Relaxed surfaces of MoP4Si2 (R3m)

Miller indices refer to the conventional cell with roughly a = 3.5 Å, c = 38.9 Å. A slab's termination, or an adsorbate's site, needn't be the most stable one. Unless it was free, the lattice is the bulk crystal's, which may come from another functional.

A (0001) slab (MoP4Si2), relaxed in r2SCAN:
7
Lattice="3.4513 0 0 -1.7256 2.9889 0 0 0 23.953" pbc="T T F"
P 0 0 7.292
Si 1.726 0.996 8.305
P 1.726 0.996 10.554
Mo 0 0 11.976
P 1.726 0.996 13.399
Si 1.726 0.996 15.648
P 0 0 16.662
